Relaxed structures: Ia-3 La2O3(110) on F-43m CdS(110)

1 cell of La2O3(110) on 4 of CdS(110), with [1-1-1] along [1-1-1]; the film is strained by +3.4% and +3.4% in the plane and −3.0% along its normal. The learned potential PET-MAD placed the film on the substrate, for up to three pairs of terminations. DFT then relaxed up to 6 Å on each side of the interface, with the rest of the substrate held and the rest of the film rigid, and the same atoms of each slab alone.

The strained slab of Ia-3 La2O3(110) alone (40 La and 60 O atoms), relaxed in r2SCAN+rVV10:
100
Lattice="8.2902 5.862 0 -8.2902 5.862 0 0 0 30.72" pbc="T T F"
O 4.064 5.178 6.506
La -1.762 3.563 6.559
O -0.216 10.352 6.637
O 0.204 2.245 6.728
La 2.047 3.849 6.736
La 2.021 9.803 6.725
O -3.946 4.569 6.839
O -0.228 5.101 6.887
La -2.49 9.498 6.879
O -4.571 8.195 6.992
O 2.101 8.02 8.129
La -0.298 0.55 8.21
O -2.272 2.155 8.29
La -4.11 6.444 8.424
O -1.971 7.666 8.426
La 4.065 6.481 8.454
O -6.367 5.24 8.565
La 0.18 6.522 8.715
O 2.171 4.935 8.778
O 5.962 4.933 8.78
O 0.018 1.786 10.289
O -4.421 8.078 10.33
La 2.324 9.383 10.3
La -2.115 3.188 10.479
O -3.884 4.915 10.455
O -0.391 4.941 10.499
La -2.147 8.995 10.48
O 4.008 7.708 10.613
O 0.202 8.104 10.637
La 1.752 3.485 10.667
O 6.277 4.926 12.11
O -6.437 4.875 12.194
La -4.463 6.473 12.194
O 2.169 5.243 12.301
La -0.049 0.578 12.401
La -0.049 6.44 12.402
O -2.278 7.631 12.504
O -1.955 2.139 12.605
La 4.367 6.401 12.611
O 1.905 2.089 12.692
La -1.859 9.373 14.139
O -0.292 4.791 14.18
O -4.137 5.186 14.192
La 2.011 3.877 14.345
O 0.256 7.949 14.31
La 2.018 9.694 14.342
O 3.783 7.943 14.38
La -2.392 3.516 14.548
O 4.334 4.786 14.505
O -0.108 11.053 14.499
O 2.134 2.09 15.996
La -0.318 6.414 16.081
O -2.289 8.001 16.082
O -1.975 1.768 16.188
La -4.195 6.438 16.286
La 4.096 6.431 16.289
O 1.868 5.244 16.39
La 0.22 0.601 16.495
O -6.098 4.878 16.493
O -2.236 4.925 16.576
La 2.29 3.495 18.027
O 0.008 7.691 18.078
O 3.853 8.084 18.068
La -2.117 3.134 18.228
O 4.402 4.931 18.198
La -2.121 9.045 18.233
O -0.356 10.795 18.269
O 0.19 2.225 18.392
O -4.259 7.684 18.386
La 1.758 9.366 18.434
O -2.035 4.918 19.868
O 1.849 4.881 19.939
La 3.813 6.47 19.954
La -0.042 0.567 20.145
O -6.106 5.235 20.082
La -0.036 6.439 20.138
O -2.266 1.742 20.224
La -3.899 6.369 20.316
O -1.961 7.974 20.363
O 1.898 7.966 20.426
La -1.86 3.436 21.921
O 4.146 5.125 21.935
O 0.213 2.081 22.029
O -0.294 10.658 21.984
La 2.01 3.786 22.106
O -0.067 5.18 22.231
O -4.477 7.87 22.23
La 2.001 9.736 22.212
O -3.95 4.834 22.332
La -2.316 9.242 22.461
O -2.375 1.961 23.603
O 1.953 7.817 23.572
La -0.418 0.473 23.747
O -1.957 7.327 23.849
O -6.373 5.636 23.945
La 4.138 6.299 23.912
La -4.217 6.4 23.916
O 2.133 4.932 24.114
La 0.32 6.4 24.104
O 6.027 4.98 24.182

The interface (44 Cd, 40 La, 60 O and 44 S atoms), relaxed in r2SCAN+rVV10:
188
Lattice="8.2902 5.862 0 -8.2902 5.862 0 0 0 53.76" pbc="T T F"
S -2.065 1.59 6.694
S 2.08 1.59 6.694
S -2.065 7.452 6.694
S 2.08 7.452 6.694
Cd 0.007 0.443 7.343
Cd -4.138 6.305 7.343
Cd 0.007 6.305 7.343
Cd 4.152 6.305 7.343
Cd -2.067 2.965 8.791
Cd 2.078 2.965 8.791
Cd -2.067 8.827 8.791
Cd 2.078 8.827 8.791
S -4.14 4.418 8.96
S 0.006 4.418 8.96
S 4.151 4.418 8.96
S 0.005 10.28 8.96
S -2.069 1.511 10.931
S 2.076 1.511 10.931
S -2.069 7.373 10.931
S 2.076 7.373 10.931
Cd 0.003 0.048 11.025
Cd -4.142 5.91 11.025
Cd 0.003 5.91 11.025
Cd 4.149 5.91 11.025
Cd -2.072 2.931 13.036
Cd 2.072 2.931 13.036
S -4.145 4.396 13.036
S 0 4.396 13.036
S 4.145 4.396 13.036
Cd -2.073 8.793 13.036
Cd 2.072 8.793 13.036
S 0 10.258 13.036
Cd 0 0 15.108
S -2.073 1.466 15.108
S 2.073 1.466 15.108
Cd -4.145 5.862 15.108
Cd 0 5.862 15.108
Cd 4.145 5.862 15.108
S -2.072 7.327 15.108
S 2.072 7.327 15.108
Cd -2.072 2.931 17.181
Cd 2.072 2.931 17.181
S -4.145 4.396 17.181
S 0 4.396 17.181
S 4.145 4.396 17.181
Cd -2.073 8.793 17.181
Cd 2.072 8.793 17.181
S 0 10.258 17.181
Cd 0 0 19.253
S -2.073 1.466 19.253
S 2.073 1.466 19.253
Cd -4.145 5.862 19.253
Cd 0 5.862 19.253
Cd 4.145 5.862 19.253
S -2.072 7.327 19.253
S 2.072 7.327 19.253
Cd -2.072 2.931 21.326
Cd 2.072 2.931 21.326
S -4.145 4.396 21.326
S 0 4.396 21.326
S 4.145 4.396 21.326
Cd -2.073 8.793 21.326
Cd 2.072 8.793 21.326
S 0 10.258 21.326
S 2.096 7.305 23.349
Cd 0.003 0.016 23.393
S 2.069 1.497 23.416
Cd 4.157 5.813 23.437
Cd -4.159 5.886 23.354
Cd 0.007 5.876 23.393
S -2.072 7.333 23.39
S 6.205 7.319 23.369
Cd -2.054 3.012 25.356
S -4.202 4.413 25.443
Cd 2.004 8.767 25.395
Cd 2.044 3.013 25.468
S 4.193 4.389 25.526
S -0.002 4.467 25.482
Cd -1.998 8.79 25.467
S 0.007 10.334 25.509
Cd -4.171 6.388 26.957
S 2.02 7.354 27.438
Cd -0.09 0.261 27.461
S -2.085 1.728 27.49
Cd 4.183 6.113 27.45
S -2.011 7.33 27.547
S 2.041 1.619 27.615
Cd 0.051 5.835 27.679
O 4.27 5.128 29.37
O -0.148 11.033 29.4
O 0.063 4.682 29.519
La 1.711 9.49 29.567
La -2.192 3.724 29.762
La -2.106 9.532 29.769
La 2.399 3.717 29.904
O 3.923 8.713 30.09
O -3.95 8.274 30.271
O 0.001 8.261 30.297
La 4.352 6.703 31.287
O -6.264 4.991 31.433
O -2.336 5.357 31.401
O -1.792 2.262 31.456
La -0.029 6.257 31.535
La -0.017 0.463 31.552
O 1.71 2.211 31.654
O 6.142 5.015 31.723
O 2.282 5.337 31.668
La -4.464 6.655 31.805
O 0.077 8.016 33.29
O 3.958 7.967 33.32
La -2.4 3.744 33.355
La 2.044 3.709 33.549
O -4.039 8.382 33.488
La 2.018 9.531 33.517
O -0.189 4.894 33.606
La -1.83 9.529 33.736
O 0.134 11.124 33.72
O -4.28 5.188 33.823
O 1.797 2.051 35.314
O -2.048 2.443 35.324
La 0.234 6.639 35.273
O 2.346 5.204 35.444
O 5.878 5.201 35.515
La -4.173 7 35.474
La 4.113 6.951 35.48
O -1.865 7.909 35.639
O 1.975 8.312 35.632
La -0.298 0.768 35.68
O -4.069 5.209 37.13
La 1.771 3.661 37.214
O -0.203 5.259 37.214
O 0.114 10.753 37.321
La -2.105 3.695 37.421
La -2.105 9.556 37.421
O -4.334 8.365 37.524
O 4.28 7.995 37.625
La 2.311 9.595 37.631
O -0.151 2.184 37.712
O 2.097 4.948 39.212
O 5.943 5.343 39.199
La -3.915 6.623 39.159
O -1.8 8.047 39.33
La -0.045 0.395 39.364
La -0.038 6.302 39.362
O 1.727 8.053 39.4
O -2.163 4.943 39.519
O -6.011 5.348 39.525
La 3.843 6.619 39.568
O 0.078 2.182 41.016
O -4.345 7.995 41.102
La -2.373 9.582 41.101
O 4.259 8.366 41.207
La 2.039 3.696 41.306
La 2.04 9.565 41.308
O -0.188 10.752 41.409
La -1.836 3.671 41.515
O 0.136 5.256 41.513
O 3.999 5.209 41.596
La 0.232 0.795 43.032
O 1.787 7.895 43.067
O -2.025 8.283 43.09
O -5.925 5.207 43.181
O -2.412 5.224 43.236
La -4.189 6.938 43.218
La 4.143 7 43.213
O -1.879 2.068 43.376
O 1.976 2.482 43.405
La -0.325 6.617 43.386
O 4.318 5.2 44.908
O -0.176 11.066 44.911
La 1.82 9.489 44.983
O 0.06 4.91 45.127
La -2.079 9.518 45.243
La -2.197 3.697 45.277
O 3.956 8.317 45.267
O -4.033 7.973 45.4
La 2.276 3.722 45.476
O -0.105 7.974 45.579
O -1.73 1.964 46.704
O -6.05 5.047 46.775
La 4.474 6.496 46.81
La -0.059 0.444 46.938
O -2.342 5.58 46.884
O 1.784 2.056 46.968
La -0.025 6.208 46.996
O 2.206 5.647 47.077
O 6.22 4.954 47.173
La -4.531 6.596 47.161

The strained slab of Ia-3 La2O3(110) alone (40 La and 60 O atoms), relaxed in r2SCAN+rVV10:
100
Lattice="8.2902 5.862 0 -8.2902 5.862 0 0 0 30.72" pbc="T T F"
O 4.272 5.191 6.501
La 1.665 9.619 6.625
O -0.126 11.129 6.565
La -2.083 3.777 6.798
O 0.093 4.521 6.774
La -2.129 9.735 6.812
La 2.421 3.84 6.947
O 3.94 8.727 6.889
O -3.922 8.222 7.087
O 0.02 8.237 7.132
La 4.335 6.781 8.244
O -2.33 5.363 8.366
O -1.819 2.303 8.482
O -6.22 5.013 8.465
La -0.012 6.281 8.499
La -0.003 0.535 8.59
O 1.792 2.245 8.677
O 2.294 5.393 8.706
O 6.139 5.069 8.774
La -4.431 6.735 8.785
O 0.098 8.077 10.273
O 3.954 8.051 10.339
La -2.396 3.791 10.374
O -4.011 8.434 10.472
La 2.047 3.756 10.563
O -0.182 4.943 10.624
La 2.038 9.593 10.563
O -4.246 5.261 10.833
La -1.808 9.579 10.755
O 0.152 11.169 10.759
O 1.806 2.098 12.323
O -2.039 2.49 12.334
La 0.243 6.686 12.283
O 5.887 5.249 12.524
O 2.355 5.251 12.454
La -4.164 7.048 12.483
La 4.122 6.999 12.489
O -1.857 7.956 12.648
O 1.984 8.359 12.641
La -0.289 0.815 12.69
O -4.06 5.256 14.139
La 1.78 3.708 14.223
O -0.194 5.306 14.223
O 0.122 10.8 14.33
La -2.096 3.742 14.43
La -2.096 9.603 14.431
O -4.325 8.412 14.533
O 4.288 8.042 14.634
La 2.32 9.643 14.64
O -0.142 2.231 14.721
O 2.106 4.995 16.221
O 5.952 5.391 16.209
La -3.906 6.671 16.168
O -1.791 8.094 16.339
La -0.036 0.442 16.374
La -0.029 6.35 16.371
O 1.736 8.1 16.409
O -2.155 4.99 16.528
O -6.003 5.395 16.534
La 3.851 6.666 16.577
O 0.087 2.23 18.025
O -4.336 8.042 18.111
La -2.365 9.63 18.11
O 4.268 8.414 18.216
La 2.048 3.744 18.315
La 2.049 9.613 18.317
O -0.179 10.799 18.419
La -1.827 3.718 18.524
O 0.145 5.303 18.522
O 4.008 5.256 18.605
La 0.241 0.842 20.042
O 1.796 7.942 20.076
O -2.016 8.331 20.099
O -5.916 5.254 20.191
O -2.403 5.271 20.245
La -4.18 6.985 20.227
La 4.151 7.047 20.222
O -1.87 2.115 20.385
O 1.985 2.529 20.414
La -0.316 6.665 20.395
O 4.327 5.247 21.917
O -0.167 11.113 21.92
La 1.829 9.536 21.992
O 0.069 4.958 22.136
La -2.188 3.744 22.287
O 3.965 8.364 22.276
La -2.07 9.565 22.252
O -4.024 8.021 22.41
La 2.284 3.77 22.485
O -0.096 8.022 22.588
O -1.722 2.012 23.713
O -6.041 5.094 23.785
La 4.483 6.544 23.82
La -0.05 0.491 23.947
O -2.333 5.628 23.893
O 1.793 2.103 23.977
La -0.016 6.255 24.006
O 2.215 5.694 24.086
O 6.229 5.002 24.182
La -4.523 6.643 24.171
